Relaxed structures from a DFT study of these cases:
- an O vacancy with added H near the interface of amorphous Al2O3 on amorphous InGa3Zn2O8
- an O vacancy near the interface of amorphous Al2O3 on amorphous InGa3Zn2O8

They can include metastable forms and reference structures, such as a clean host or a free molecule. Learned potentials proposed many of the starting structures, and made any amorphous part.

A periodic cell (Al52Ga30In10O157Zn20, charge +2), relaxed in r2SCAN:
269
Lattice="11 0 0 0 11 0 0 0 25.3497" pbc="T T T"
Ga 8.271 3.924 0.216
O 7.849 9.384 0.191
O 0.269 9.895 0.274
In 2.472 3.885 0.409
O 5.47 7.134 0.374
Zn 7.503 0.325 0.651
Zn 3.575 0.689 0.702
Ga 5.502 5.245 0.914
Ga 9.566 9.106 0.919
O 8.867 5.519 1.04
Ga 3.413 7.32 0.969
O 3.644 5.448 1.14
O 5.838 3.263 1.166
In 10.945 6.194 1.25
O 1.508 7.72 1.165
O 8.974 2.889 1.588
O 2.998 2.314 1.682
Zn 10.913 2.867 1.722
O 3.278 10.11 1.74
O 0.351 0.991 1.761
Zn 1.431 9.685 1.898
O 8.982 10.571 2.104
O 6.274 0.403 2.176
O 0.732 4.487 2.337
O 9.85 7.807 2.324
Ga 6.068 2.153 2.589
O 5.998 5.606 2.723
Zn 8.241 6.463 2.675
O 3.954 7.817 2.73
O 7.188 8.078 2.901
Ga 10.289 0.363 3.163
Zn 8.694 3.787 3.231
Ga 5.619 7.354 3.393
In 7.297 10.06 3.446
Ga 2.847 2.039 3.47
Ga 3.86 9.905 3.455
O 0.39 9.832 3.61
O 4.674 2.605 3.828
Zn 4.78 4.643 3.845
O 7.32 2.539 3.886
O 0.94 6.748 3.858
Ga 10.688 8.081 3.973
Ga 1.275 4.846 4.075
O 2.883 0.373 4.159
O 8.725 5.362 4.236
O 10.069 1.88 4.254
Zn 2.785 7.169 4.255
O 5.438 9.747 4.384
O 1.779 2.989 4.581
O 3.124 5.265 4.625
O 8.701 10.713 4.886
O 2.979 8.917 5.027
Ga 8.368 1.588 5.134
O 5.24 7.252 5.21
Zn 1.615 10.347 5.152
Ga 5.544 2.541 5.513
O 5.962 4.348 5.552
O 10.073 8.045 5.677
Zn 10.78 2.922 5.85
O 0.559 4.751 5.835
O 6.688 1.178 5.963
Ga 4.617 8.863 5.992
In 7.87 5.087 6.163
O 8.789 2.96 6.412
Zn 4.862 5.851 6.422
In 2.483 3.889 6.524
Zn 10.836 6.382 6.641
O 4.135 2.494 6.715
In 9.237 9.663 6.704
O 0.636 10.282 6.759
O 4.61 10.468 7.001
Ga 6.39 10.886 7.237
O 7.202 9.257 7.339
O 1.038 2.482 7.43
O 9.217 5.849 7.462
O 3.66 5.125 7.715
O 6.362 6.037 7.682
O 1.339 7.097 7.673
O 4.282 8.117 7.829
Zn 1.548 0.606 7.862
Ga 0.913 8.806 7.94
O 9.044 0.387 7.965
Ga 4.535 1.987 8.428
In 8.184 2.306 8.394
O 6.242 1.222 8.576
Zn 3 6.717 8.734
O 10.156 9.046 8.656
Ga 3.939 9.859 8.702
In 6.222 7.863 8.817
O 3.275 0.785 8.918
Ga 5.56 4.863 9.004
O 2.119 9.611 9.017
Ga 0.492 2.802 9.216
O 7.241 4.038 9.153
Zn 8.891 5.224 9.226
O 9.77 3.328 9.435
O 0.406 0.915 9.686
O 4.585 3.331 9.675
Ga 9.775 10.924 9.687
O 1.722 4.041 9.808
O 4.846 6.327 9.946
O 5.452 9.744 9.887
O 7.806 7.318 10.045
Ga 9.512 7.993 10.068
Zn 6.561 0.43 10.385
O 8.405 1.077 10.411
O 10.176 6.328 10.37
Zn 2.145 0.179 10.505
Ga 3.143 3.363 10.836
O 2.336 6.988 10.841
O 9.76 9.556 11.117
In 0.864 5.501 11.2
In 9.194 2.7 11.517
O 3.037 9.83 11.502
O 2.463 1.826 11.559
Zn 7.718 6.216 11.723
Ga 4.208 6.426 11.734
O 5.607 0.988 11.944
O 10.959 3.719 11.911
Zn 4.796 10.198 11.981
O 3.523 4.673 12.083
O 8.124 4.383 12.193
Ga 2.172 8.405 12.16
O 5.952 6.771 12.392
O 10.316 1.242 12.682
Ga 1.19 1.441 12.844
O 8.384 7.889 13.018
Ga 9.782 9.144 12.956
O 0.516 8.272 13.08
O 3.479 7.516 13.162
O 0.768 5.621 13.381
Ga 6.201 1.682 13.504
Ga 6.601 8.066 13.522
Al 0.077 4.049 13.642
O 5.894 9.79 13.587
O 1.468 10.834 13.577
O 5.979 3.5 13.792
Zn 4.159 4.141 13.786
O 8.026 1.981 13.851
Al 7.795 3.971 13.888
O 1.255 2.81 14.05
Ga 9.639 1.051 14.401
Al 0.7 7.027 14.374
O 9.562 3.986 14.569
O 9.519 10.137 14.57
O 7.452 5.531 14.808
O 5.204 1.156 15.042
Al 3.732 7.566 15.03
O 3.483 9.454 14.992
Al 5.026 10.359 15.046
O 4.17 5.7 15.1
O 5.762 7.575 15.163
Al 1.971 10.434 15.166
O 2.072 6.848 15.425
O 10.286 7.231 15.367
O 3.257 3.408 15.526
Al 5.845 5.723 15.678
Al 1.503 2.502 15.812
Al 8.723 6.442 15.758
O 10.537 1.848 15.875
Al 2.547 5.122 15.907
O 2.304 0.938 16.015
Al 9.953 8.95 16.007
O 0.841 4.24 16.143
O 8.271 8.197 16.117
O 0.684 9.541 16.058
Al 4.728 2.592 16.168
Al 9.909 3.536 16.354
O 5.792 4.032 16.504
O 5.633 9.755 16.582
Al 6.62 8.24 16.718
O 8.065 2.713 16.908
O 8.989 5.074 16.905
O 4.034 7.65 17.113
O 6.731 6.315 17.188
Al 7.338 4.314 17.334
O 2.877 10.157 17.576
O 4.347 1.84 17.697
O 2.691 5.238 17.664
Al 4.322 9.274 17.709
O 1.593 2.483 17.808
Al 1.181 9.536 17.787
Al 2.7 0.963 17.916
Al 7.909 1.379 17.961
O 10.225 9.043 18.107
O 10.312 3.378 18.198
Al 1.225 4.29 18.23
Al 2.905 6.881 18.238
O 1.46 7.889 18.326
O 6.543 0.494 18.435
O 9.42 0.763 18.489
Al 10.998 1.756 18.532
O 0.148 5.67 18.535
O 6.868 8.494 18.476
O 0.907 0.143 18.567
Al 9.511 4.974 18.941
Al 7.285 6.794 18.908
Al 10.785 7.353 18.968
O 7.588 4.584 19.064
O 9.02 6.78 19.065
Al 5.107 1.407 19.291
O 4.674 9.349 19.438
Al 9.559 10.193 19.357
Al 6.433 9.867 19.635
O 3.371 0.814 19.718
O 3.575 6.732 19.87
O 1.885 4.221 20.049
O 6.076 6.293 20.086
O 6.065 2.724 20.155
O 0.499 1.849 20.253
O 8.084 10.16 20.26
Al 1.067 0.119 20.462
Al 6.248 4.529 20.477
O 2.087 9.656 20.532
O 5.673 0.302 20.689
O 9.864 4.669 20.67
O 0.196 7.406 20.7
Al 2.987 5.388 20.824
Al 3.789 10.284 20.772
O 10.527 10.274 20.784
Al 5.033 7.499 20.934
Al 1.337 2.998 21.222
O 4.432 4.473 21.343
O 6.362 8.714 21.253
Al 1.738 8.123 21.511
Al 6.668 1.62 21.555
Al 0.124 5.76 21.566
O 3.682 8.44 21.824
O 8.335 2.329 21.927
O 1.91 6.253 21.936
Al 7.706 9.627 21.92
O 7.248 4.816 21.994
Al 8.921 4.175 22.093
O 2.704 2.422 22.246
O 1.073 0.365 22.268
O 0.501 3.982 22.398
O 3.929 10.938 22.545
Al 4.182 3.29 22.628
Al 10.69 10.182 22.601
O 9.163 9.055 22.744
O 7.12 0.126 22.797
O 5.659 2.349 22.847
O 9.837 5.943 22.825
O 5.166 6.669 22.755
O 0.861 8.801 23.028
Al 2.507 0.823 23.066
Al 6.598 5.814 23.307
Al 4.253 8.04 23.447
Al 9.317 7.446 23.541
Al 5.428 10.908 23.52
Al 8.725 1.692 23.551
O 10.045 0.542 23.91
O 9.304 3.578 23.898
O 7.599 7.15 23.925
O 5.497 9.198 24.032
Al 0.068 3.984 24.072
O 4.083 3.513 24.383
O 2.94 7.994 24.588
O 2.134 0.569 24.727
Al 5.731 2.618 24.749
O 6.607 4.644 24.702
Al 1.098 8.381 24.772
O 7.551 1.976 24.866
O 5.173 0.884 24.963
O 0.927 5.196 24.993
O 10.308 7.702 24.989
Al 6.648 8.236 24.998
O 0.572 2.628 25.097
Al 0.436 0.764 25.262

A periodic cell (Al52Ga30In10O157Zn20, charge +1, net moment 1 μB), relaxed in r2SCAN:
269
Lattice="11 0 0 0 11 0 0 0 25.3497" pbc="T T T"
O 7.868 9.382 0.182
Ga 8.334 3.93 0.277
O 0.275 9.901 0.254
In 2.501 3.908 0.469
O 5.565 7.182 0.612
Zn 7.576 0.337 0.693
Zn 3.597 0.669 0.72
Ga 9.58 9.096 0.913
Ga 5.523 5.237 0.976
Ga 3.448 7.363 0.993
O 3.671 5.483 1.143
O 8.959 5.499 1.09
O 5.805 3.208 1.209
O 1.526 7.739 1.166
In 0.009 6.199 1.265
O 9.002 2.838 1.603
O 2.996 2.283 1.682
Zn 10.94 2.851 1.723
O 3.292 10.052 1.694
O 0.352 0.97 1.774
Zn 1.426 9.711 1.903
O 8.981 10.563 2.101
O 6.271 0.363 2.158
O 0.834 4.447 2.281
O 9.86 7.8 2.293
Ga 6.035 2.101 2.63
Zn 8.289 6.399 2.737
O 6.002 5.535 2.79
O 3.945 7.801 2.775
O 7.242 8.012 3.013
Ga 10.259 0.369 3.188
Zn 8.743 3.635 3.317
Ga 5.629 7.304 3.384
Ga 3.848 9.834 3.428
Ga 2.827 2.013 3.471
In 7.282 10.022 3.45
O 0.369 9.826 3.593
O 0.933 6.707 3.778
O 4.644 2.548 3.87
O 7.287 2.461 3.929
Zn 4.782 4.591 3.92
Ga 10.695 8.063 3.94
O 2.865 0.324 4.089
Ga 1.266 4.805 4.055
O 9.993 1.905 4.261
O 8.719 5.252 4.269
Zn 2.765 7.133 4.302
O 5.419 9.73 4.37
O 1.747 2.951 4.575
O 3.098 5.225 4.667
O 8.693 10.699 4.88
O 2.953 8.897 5.019
Zn 1.612 10.342 5.12
Ga 8.292 1.529 5.216
O 5.196 7.211 5.196
Ga 5.452 2.453 5.589
O 5.885 4.263 5.623
O 10.014 7.989 5.606
O 0.499 4.727 5.787
Zn 10.678 2.944 5.878
Ga 4.617 8.849 5.975
O 6.624 1.128 6.076
In 7.806 5.006 6.176
Zn 4.801 5.859 6.449
O 8.728 2.876 6.507
In 2.428 3.913 6.523
Zn 10.735 6.346 6.603
O 4.002 2.444 6.745
In 9.102 9.57 6.672
O 0.585 10.313 6.696
O 4.5 10.457 6.978
O 7.056 9.176 7.176
O 1.361 7.042 7.443
Ga 6.281 10.827 7.381
O 0.942 2.538 7.469
O 9.191 5.699 7.488
Zn 1.49 0.658 7.719
O 6.323 5.975 7.684
Ga 0.871 8.74 7.747
O 3.629 5.101 7.785
O 4.216 8.043 7.77
O 8.837 0.26 8.06
O 10.109 8.743 8.374
Ga 4.381 1.937 8.47
In 8.012 2.25 8.49
O 6.083 1.2 8.679
Zn 2.875 6.732 8.728
Ga 3.835 9.789 8.656
In 6.174 7.834 8.754
O 3.089 0.738 8.908
O 2.028 9.46 8.939
Ga 5.418 4.835 8.989
Ga 0.343 2.778 9.229
O 7.084 3.988 9.235
Zn 8.661 5.199 9.246
O 9.636 3.28 9.602
O 5.463 9.716 9.612
O 0.228 0.914 9.693
O 4.426 3.307 9.693
Ga 9.57 10.957 9.767
O 7.773 7.3 9.95
Ga 9.498 7.916 9.882
O 1.518 3.984 10.011
O 4.838 6.343 9.978
Zn 1.811 -0.001 10.326
Zn 6.259 0.265 10.527
O 8.182 1.026 10.53
O 9.965 6.229 10.483
O 2.084 6.959 10.68
Ga 3.059 3.384 10.907
O 9.816 9.47 10.883
In 0.701 5.485 11.244
O 2.93 9.891 11.351
In 9.064 2.615 11.619
O 2.437 1.828 11.677
Ga 4.505 6.428 11.784
Zn 8.015 6.382 11.766
Ga 2.213 8.345 11.925
O 5.376 1.052 12.07
O 3.617 4.715 12.101
O 8.274 4.475 12.257
Zn 3.652 0.315 12.444
O 10.997 3.123 12.376
O 6.183 6.828 12.473
O 10.38 0.391 12.682
Ga 0.949 1.431 12.835
Ga 9.947 9.4 12.816
O 8.565 8.04 12.934
O 3.603 7.59 12.953
O 0.622 8.345 13.021
O 0.334 5.545 13.3
Ga 6.374 1.473 13.533
O 8.197 1.8 13.508
Ga 6.809 8.262 13.502
O 2.077 0.15 13.61
Zn 4.434 4.086 13.667
O 6.338 10.017 13.799
O 6.17 3.365 13.925
Al 7.797 4.133 13.893
Al 10.995 3.907 14.032
Al 0.647 7.009 14.228
Ga 9.613 0.852 14.436
O 0.385 2.071 14.632
O 9.562 9.989 14.651
O 9.369 3.855 14.806
O 7.491 5.656 14.821
Al 3.816 7.629 14.804
O 4.265 5.753 14.899
O 3.662 9.489 14.961
O 5.381 1.146 15.135
O 2.147 6.878 15.127
O 5.827 7.683 15.134
Al 5.246 10.347 15.112
Al 2.164 10.475 15.212
O 3.404 3.331 15.31
O 1.134 4.263 15.422
O 10.386 7.174 15.437
Al 2.669 5.18 15.638
Al 5.872 5.875 15.644
Al 1.745 2.556 15.774
Al 8.8 6.42 15.825
Al 10.036 8.917 16.007
O 0.793 9.613 16.014
O 2.422 0.974 16.109
Al 4.892 2.641 16.109
O 9.196 1.4 16.174
O 8.357 8.136 16.212
Al 9.24 3.257 16.511
O 5.679 4.231 16.487
O 5.701 9.742 16.693
Al 6.703 8.247 16.777
O 8.828 5.051 17.008
O 4.037 7.643 17.047
O 7.62 2.839 17.285
O 6.645 6.392 17.262
O 2.66 5.244 17.434
Al 7.085 4.501 17.526
Al 8.065 1.19 17.638
O 2.934 10.167 17.592
O 4.431 1.954 17.661
O 1.555 2.633 17.689
Al 4.341 9.232 17.695
Al 1.21 9.592 17.762
Al 2.786 1.009 17.919
O 10.162 3.29 18.08
Al 2.877 6.869 18.088
O 10.299 9.101 18.096
O 1.458 7.894 18.207
Al 1.406 4.336 18.337
O 6.668 0.46 18.399
O 1 0.233 18.545
O 0.192 5.603 18.465
O 6.947 8.512 18.55
Al 10.969 1.781 18.582
O 9.447 0.777 18.657
Al 9.515 4.968 18.883
Al 10.839 7.346 18.913
Al 7.332 6.81 19.021
O 9.098 6.805 19.027
Al 5.282 1.518 19.198
O 7.515 4.822 19.202
Al 9.592 10.188 19.404
O 4.704 9.31 19.459
O 3.465 0.931 19.646
Al 6.526 9.956 19.605
O 3.524 6.743 19.719
O 2.011 4.245 20.052
O 0.601 1.917 20.236
O 6.087 2.815 20.194
O 6.022 6.428 20.178
O 8.14 10.13 20.325
Al 1.123 0.152 20.47
O 5.694 0.365 20.612
Al 6.211 4.639 20.595
O 9.899 4.671 20.619
O 0.281 7.424 20.631
Al 4.944 7.782 20.604
O 2.226 9.736 20.555
Al 3.897 10.507 20.705
O 10.624 10.259 20.783
Al 3.049 5.49 20.85
Al 1.424 3.032 21.255
O 6.305 8.8 21.287
O 4.452 4.551 21.379
Al 0.14 5.794 21.545
Al 1.795 8.159 21.518
Al 6.681 1.681 21.584
O 3.69 8.22 21.834
O 1.901 6.256 21.933
O 8.363 2.359 21.95
Al 7.69 9.631 21.964
Al 8.954 4.215 22.084
O 7.28 4.866 22.054
O 1.114 0.428 22.26
O 2.779 2.452 22.266
O 0.517 3.998 22.383
O 3.973 10.931 22.505
Al 10.722 10.212 22.612
Al 4.224 3.38 22.695
O 9.181 9.072 22.747
O 7.068 0.135 22.775
O 9.834 5.981 22.758
O 5.707 2.451 22.871
O 0.903 8.835 23.011
Al 2.562 0.837 23.078
O 5.092 6.408 23.255
Al 6.648 5.769 23.446
Al 9.334 7.461 23.547
Al 4.277 7.901 23.462
Al 5.436 10.826 23.547
Al 8.781 1.756 23.58
O 10.075 0.56 23.887
O 9.346 3.607 23.91
O 7.64 7.143 23.978
O 5.5 9.122 24.034
Al 0.12 3.969 24.077
O 4.103 3.503 24.445
O 2.961 8.021 24.602
O 2.16 0.548 24.721
Al 5.753 2.592 24.791
O 6.701 4.611 24.828
Al 1.133 8.394 24.774
O 5.161 0.865 24.928
O 7.581 1.951 24.877
O 0.964 5.193 24.979
O 10.357 7.696 24.964
Al 6.657 8.212 25.049
O 0.594 2.608 25.092
Al 0.465 0.758 25.27

A periodic cell (Al52Ga30In10O157Zn20, charge +1, net moment 1 μB), relaxed in r2SCAN:
269
Lattice="11 0 0 0 11 0 0 0 25.3497" pbc="T T T"
Ga 8.28 3.943 0.228
O 7.864 9.388 0.176
O 5.473 7.129 0.349
O 0.278 9.9 0.269
In 2.472 3.888 0.425
Zn 7.539 0.334 0.665
Zn 3.582 0.692 0.712
Ga 5.503 5.24 0.911
Ga 9.574 9.108 0.918
O 8.884 5.535 1.033
Ga 3.419 7.325 0.959
O 3.648 5.454 1.129
O 5.837 3.258 1.163
O 1.518 7.73 1.157
In 10.965 6.199 1.267
O 8.978 2.898 1.586
O 3.002 2.311 1.683
Zn 10.913 2.86 1.74
O 3.28 10.101 1.724
O 0.353 0.985 1.772
Zn 1.428 9.698 1.909
O 8.991 10.581 2.09
O 6.277 0.398 2.162
O 0.771 4.474 2.317
O 9.856 7.816 2.32
Ga 6.067 2.147 2.591
O 6.008 5.599 2.71
Zn 8.253 6.455 2.688
O 3.97 7.816 2.71
O 7.192 8.082 2.855
Ga 10.281 0.367 3.188
Zn 8.717 3.763 3.263
Ga 5.633 7.349 3.372
Ga 3.87 9.904 3.439
In 7.306 10.059 3.441
Ga 2.847 2.041 3.474
O 0.393 9.835 3.621
O 4.673 2.599 3.826
O 0.94 6.742 3.801
O 7.321 2.531 3.88
Zn 4.796 4.638 3.851
Ga 10.692 8.077 3.976
O 2.886 0.366 4.144
Ga 1.285 4.843 4.067
O 10.054 1.92 4.239
O 8.72 5.357 4.247
Zn 2.783 7.165 4.219
O 5.446 9.748 4.371
O 1.781 2.994 4.584
O 3.131 5.274 4.615
O 8.731 10.721 4.866
O 2.994 8.905 4.997
Ga 8.359 1.59 5.144
O 5.269 7.248 5.186
Zn 1.637 10.33 5.158
Ga 5.52 2.53 5.527
O 5.949 4.333 5.554
O 10.078 8.037 5.678
O 0.556 4.778 5.819
Zn 10.73 2.974 5.867
O 6.673 1.163 5.95
Ga 4.631 8.851 5.969
In 7.861 5.086 6.189
O 8.763 2.957 6.427
Zn 4.855 5.856 6.395
In 2.466 3.893 6.531
O 4.098 2.465 6.714
Zn 10.828 6.39 6.673
In 9.229 9.648 6.706
O 0.724 10.265 6.806
O 4.599 10.457 6.984
Ga 6.383 10.875 7.226
O 7.186 9.243 7.336
O 0.976 2.54 7.443
O 9.226 5.818 7.5
O 3.681 5.111 7.712
O 6.355 6.044 7.659
O 1.346 7.101 7.68
Zn 1.516 0.698 7.799
O 4.28 8.102 7.788
O 9.036 0.378 7.951
Ga 0.951 8.813 8.009
Ga 4.498 1.94 8.425
In 8.152 2.28 8.423
O 6.203 1.177 8.585
Zn 2.998 6.713 8.726
O 10.169 9.049 8.656
Ga 3.917 9.832 8.668
In 6.207 7.851 8.807
O 3.207 0.737 8.875
Ga 5.511 4.845 8.95
O 7.189 4.024 9.111
O 2.172 9.45 9.196
Ga 0.426 2.792 9.252
Zn 8.876 5.159 9.26
O 9.707 3.286 9.511
O 0.387 0.89 9.667
O 4.554 3.3 9.654
Ga 9.75 10.899 9.687
O 1.69 4.015 9.815
O 4.812 6.312 9.918
O 5.343 9.713 9.945
O 7.794 7.375 10.042
Ga 9.523 7.974 10.045
Zn 6.52 0.397 10.409
O 8.37 1.011 10.42
O 10.171 6.306 10.358
Zn 2.082 0.11 10.466
Ga 3.134 3.349 10.818
O 2.313 6.961 10.853
O 9.785 9.513 11.13
In 0.831 5.446 11.202
O 2.501 1.786 11.54
In 9.107 2.595 11.66
Zn 7.71 6.259 11.679
Ga 4.192 6.408 11.711
O 2.81 9.987 11.829
O 5.458 1.017 11.878
O 10.964 3.607 11.933
Zn 4.685 10.209 11.947
O 3.455 4.674 12.065
Ga 2.145 8.352 12.138
O 8.197 4.504 12.156
O 5.926 6.766 12.358
O 10.361 1.16 12.713
Ga 1.208 1.544 12.776
O 8.355 7.854 13.04
Ga 9.754 9.067 12.951
O 0.522 8.286 13.126
O 3.478 7.503 13.153
Ga 6.124 1.812 13.364
O 0.705 5.609 13.369
O 7.917 2.173 13.462
Ga 6.564 8.063 13.48
O 5.874 9.784 13.511
Al 0.04 4.027 13.649
O 5.875 3.619 13.771
Al 7.756 4.005 13.798
Zn 4.054 4.184 13.789
O 1.202 0.08 13.981
O 1.282 2.849 14.074
Al 0.705 7.007 14.374
Ga 10.435 0.645 14.51
O 9.553 3.942 14.597
O 9.577 9.992 14.625
O 7.465 5.526 14.801
O 5.238 1.19 14.978
Al 3.748 7.576 15.01
O 3.513 9.492 14.957
Al 5.081 10.392 14.983
O 4.169 5.723 15.127
O 5.771 7.572 15.143
O 2.082 6.867 15.419
O 10.322 7.175 15.415
Al 2.067 10.45 15.377
O 3.276 3.441 15.556
Al 5.86 5.695 15.652
Al 1.57 2.549 15.848
Al 8.742 6.398 15.752
Al 2.565 5.155 15.943
O 10.701 1.812 15.977
O 2.438 1.016 16.08
Al 4.75 2.581 16.141
Al 9.986 8.867 16.066
O 0.698 9.553 16.147
O 0.887 4.264 16.191
O 8.299 8.14 16.156
Al 9.879 3.469 16.35
O 5.819 4.008 16.487
O 5.666 9.769 16.532
Al 6.627 8.222 16.693
O 8.101 2.681 16.878
O 8.989 5.046 16.915
O 4.046 7.683 17.106
O 6.71 6.297 17.185
Al 7.35 4.286 17.325
O 2.878 10.164 17.52
O 4.414 1.854 17.703
O 2.719 5.269 17.697
Al 4.354 9.31 17.671
Al 2.755 1.006 17.946
Al 7.944 1.336 17.916
O 1.642 2.511 17.864
Al 1.198 9.527 17.87
O 10.314 3.362 18.194
Al 1.239 4.309 18.224
O 10.244 9.015 18.156
Al 2.95 6.908 18.259
O 6.577 0.48 18.433
O 1.485 7.878 18.374
O 9.449 0.736 18.475
Al 0.03 1.757 18.517
O 0.144 5.668 18.543
O 6.855 8.489 18.457
O 0.94 0.15 18.592
Al 9.511 4.955 18.934
Al 7.282 6.791 18.887
Al 10.784 7.337 18.993
O 7.595 4.546 19.057
O 9.013 6.763 19.071
Al 5.153 1.407 19.293
O 4.675 9.395 19.4
Al 9.568 10.187 19.375
Al 6.44 9.859 19.627
O 3.407 0.825 19.712
O 3.615 6.738 19.888
O 1.885 4.242 20.063
O 6.102 6.28 20.089
O 6.082 2.716 20.175
O 0.501 1.858 20.259
O 8.091 10.139 20.26
Al 1.067 0.134 20.481
Al 6.271 4.517 20.475
O 2.096 9.668 20.527
O 5.695 0.296 20.687
O 9.873 4.663 20.67
O 0.196 7.408 20.72
Al 3.002 5.393 20.83
Al 3.809 10.29 20.768
O 10.533 10.283 20.8
Al 5.056 7.468 20.96
Al 1.343 3.008 21.223
O 6.362 8.707 21.238
O 4.444 4.473 21.345
Al 1.746 8.132 21.519
Al 6.684 1.611 21.57
Al 0.136 5.755 21.571
O 3.699 8.448 21.82
O 8.348 2.325 21.938
O 1.925 6.265 21.938
Al 7.704 9.619 21.923
O 7.258 4.813 21.999
Al 8.933 4.179 22.096
O 2.712 2.425 22.241
O 1.082 0.371 22.278
O 0.512 3.989 22.407
O 3.937 10.944 22.54
Al 4.192 3.29 22.63
Al 10.692 10.19 22.617
O 5.176 6.668 22.75
O 9.167 9.055 22.743
O 7.116 0.115 22.792
O 9.84 5.941 22.822
O 5.668 2.348 22.851
O 0.87 8.811 23.028
Al 2.518 0.83 23.072
Al 6.608 5.811 23.312
Al 4.263 8.042 23.447
Al 9.326 7.446 23.543
Al 5.433 10.908 23.524
Al 8.75 1.714 23.568
O 10.054 0.546 23.914
O 9.314 3.582 23.902
O 7.605 7.153 23.918
O 5.507 9.197 24.027
Al 0.078 3.989 24.082
O 4.088 3.517 24.383
O 2.944 7.996 24.576
O 2.143 0.576 24.73
O 6.619 4.644 24.703
Al 5.736 2.613 24.754
Al 1.104 8.387 24.775
O 7.557 1.972 24.865
O 5.166 0.887 24.957
O 0.936 5.205 24.992
O 10.321 7.705 24.983
Al 6.66 8.238 25.002
O 0.573 2.629 25.101
Al 0.447 0.767 25.275
